Computed properties of Ti2TaMoRh2 (P4mm)

Ti2TaMoRh2 was modelled from TiMoCu (P4/nmm; itself a constructed crystal) by making a 1 + 1 superlattice of Mo and Ta (100) planes (on the ordered crystal's own axes), then replacing Cu by Rh.

The geometry is from PBEsol (our DFT code, 420 eV cutoff) under symmetry constraints. Values from the hybrid HSE06 (our DFT code) and the machine-learned potential PET-OMat-S follow a separate relaxation.

Computing times, on virtual CPUs of a shared AMD EPYC server
Method | k-points | One run
PBEsol (our DFT code) | 11×11×4 | 35 s on 1 CPU
r2SCAN (our DFT code) | 11×11×4 | 31 s on 1 CPU
HSE06 (our DFT code) | 9×9×3 | 80 s on 2 CPUs
HSE12s (our DFT code) | 9×9×3 | 75 s on 2 CPUs
RPA@r2SCAN (VASP) | n/a | not given
PET-OMat-S | n/a | under 1 s on 1 CPU
One run is the wall time to compute the 6-atom cell from scratch, at fixed geometry with those k-points, plus any analysis of its bands, orbitals and charges, which differs between methods. The RPA's time for a cell covers about twenty starts of its program, on the primitive cell and several k-meshes, which count as one run.

PBEsol: This metal's shear constants change too much with the k-mesh or smearing to give. HSE06 tends to make a metal's bands too wide and its moments too large, so a GGA is often nearer to measurement. The density of states is a broadened average over interpolated bands, and can be 20% or more from the value at the Fermi level itself.

data_Ti2TaMoRh2
_symmetry_space_group_name_H-M 'P4mm'
_symmetry_Int_Tables_number 99
_cell_length_a 3.17
_cell_length_b 3.17
_cell_length_c 9.105
_cell_angle_alpha 90
_cell_angle_beta 90
_cell_angle_gamma 90
loop_
_atom_site_label
_atom_site_fract_x
_atom_site_fract_y
_atom_site_fract_z
Ti1 0 0 0.236
Ti2 0.5 0.5 0.7692
Rh1 0 0 0.9033
Rh2 0.5 0.5 0.0978
Ta1 0 0 0.5754
Mo1 0.5 0.5 0.4182

Formation energy (eV/atom): PBEsol gives −0.377, HSE06 gives −0.471, PET-OMat-S gives −0.376
Volume per atom (Å³): PBEsol gives 15.25, HSE06 gives 15.66, PET-OMat-S gives 15.82
Bulk modulus (GPa): PBEsol gives 184, HSE06 gives 182, PET-OMat-S gives 169
Density of states at E_F (states/eV per atom): PBEsol gives 0.98, HSE06 gives 0.62
Highest phonon at Γ (cm⁻¹): PBEsol gives 265, HSE06 gives 275, PET-OMat-S gives 244

It has no band gap in PBEsol. It has none in HSE06 or HSE12s either.

At 0 K, PBEsol finds no imaginary vibration at the zone centre. The RPA's numerical error is about 5 meV per atom in a crystal with a clear gap and 15 in one without, or at times three times that, so it doesn't resolve smaller differences. In RPA@r2SCAN (VASP), at the PBEsol geometry and so with some strain energy, this crystal's formation energy from the elements is −0.345 eV/atom.